Relaxed structures from a DFT study of O on F's site next to a vacancy of F in CaF2 (Fm-3m)

They can include metastable forms, forms that only their symmetry keeps from distorting, and reference structures, such as a clean host or a free molecule. Many lattices were held, and may come from another functional. Learned potentials proposed many of the starting structures, and made any amorphous part.

A supercell with the defect (40 Ca, 78 F and 1 O atoms), relaxed in r2SCAN:
119
Lattice="-5.4386 8.1578 8.1578 -8.1578 8.1578 -5.4386 -8.1578 -5.4386 8.1578" pbc="T T T"
F -6.789 6.798 -4.083
F -6.768 4.071 -1.362
F -4.005 4.077 -1.367
F -9.472 6.793 -1.366
F -6.78 6.791 -1.359
F -9.5 9.531 -1.384
Ca -8.146 2.697 0.018
Ca -2.681 2.719 -0.025
Ca -10.883 5.437 0.001
Ca -5.429 5.432 -0.003
Ca -8.165 8.156 -0.014
Ca -10.877 10.886 -0.018
F -4.041 1.382 1.324
F -1.323 1.381 1.331
F -4.056 4.089 1.341
F -6.836 6.782 1.346
F -12.24 9.543 1.332
F -9.543 9.501 1.335
F -6.768 1.355 1.363
F -12.201 4.048 1.397
F -9.507 4.071 1.366
F -6.793 4.086 1.353
F -12.45 6.79 1.369
F -9.598 6.798 1.36
F -12.249 12.265 1.36
Ca -2.689 0.006 2.69
Ca -10.827 2.669 2.729
Ca -5.426 2.744 2.69
Ca -8.17 5.436 2.719
Ca -10.921 8.158 2.698
Ca -13.603 10.855 2.709
Ca -8.069 -0.084 2.829
Ca -13.49 5.333 2.803
F -14.955 6.798 3.824
F -4.038 1.388 4.014
F -3.951 -1.334 4.075
F -12.222 1.343 4.088
F -9.488 1.335 4.116
F -6.771 1.484 4.071
F -12.186 4.032 4.121
F -14.924 4.062 4.094
F -9.506 4.065 4.093
F -6.8 4.12 4.081
F -4.084 4.077 4.083
F -12.231 6.774 4.097
F -9.535 6.792 4.067
F -6.813 6.802 4.078
F -14.991 9.54 4.106
F -12.261 9.503 4.063
F -9.557 9.505 4.055
F -14.959 12.238 4.085
F -12.258 12.219 4.069
F -14.933 14.971 4.064
O -6.798 -1.36 4.248
Ca -5.416 0.024 5.272
Ca -10.858 -0.003 5.437
Ca -8.153 2.705 5.444
Ca -16.31 5.439 5.416
Ca -5.454 5.439 5.443
Ca -13.594 8.168 5.423
Ca -8.174 8.151 5.424
Ca -10.875 10.872 5.431
Ca -13.586 13.59 5.435
Ca -13.582 2.693 5.464
Ca -10.852 5.436 5.466
Ca -16.336 10.921 5.476
F -14.955 6.803 6.703
F -6.787 -3.864 6.807
F -9.301 -1.352 6.805
F -6.806 1.143 6.812
F -12.225 1.356 6.813
F -9.544 1.393 6.839
F -6.806 4.007 6.81
F -14.954 4.081 6.785
F -12.24 4.087 6.81
F -9.512 4.084 6.818
F -17.661 6.804 6.793
F -12.238 6.805 6.783
F -9.513 6.802 6.803
F -6.8 6.77 6.803
F -17.678 9.531 6.823
F -14.954 9.517 6.802
F -12.24 9.514 6.782
F -9.515 9.525 6.78
F -14.947 12.241 6.814
F -17.687 12.258 6.841
Ca -8.155 -5.413 8.138
Ca -8.261 0.106 8.247
Ca -10.904 2.769 8.197
Ca -13.599 5.448 8.159
Ca -8.173 5.439 8.189
Ca -16.296 8.16 8.168
Ca -10.873 8.16 8.165
Ca -19.034 10.893 8.163
F -9.527 -1.333 9.536
F -12.258 1.359 9.523
F -14.979 4.066 9.491
F -12.269 4.095 9.537
F -17.693 6.801 9.504
F -14.961 6.777 9.489
F -12.238 6.802 9.481
F -9.517 6.82 9.53
F -17.671 9.508 9.527
F -14.934 9.497 9.535
F -20.395 9.595 9.522
F -9.562 1.403 9.573
F -9.532 4.103 9.552
Ca -16.354 5.431 10.842
Ca -10.898 0.007 10.91
Ca -13.618 2.698 10.858
Ca -19.041 8.161 10.877
Ca -10.96 5.526 10.995
F -12.264 3.955 12.232
F -15.007 4.051 12.178
F -17.721 6.796 12.234
F -15.081 6.775 12.212
F -12.246 1.322 12.254
Ca -13.622 5.415 13.426
F -14.962 4.058 14.922
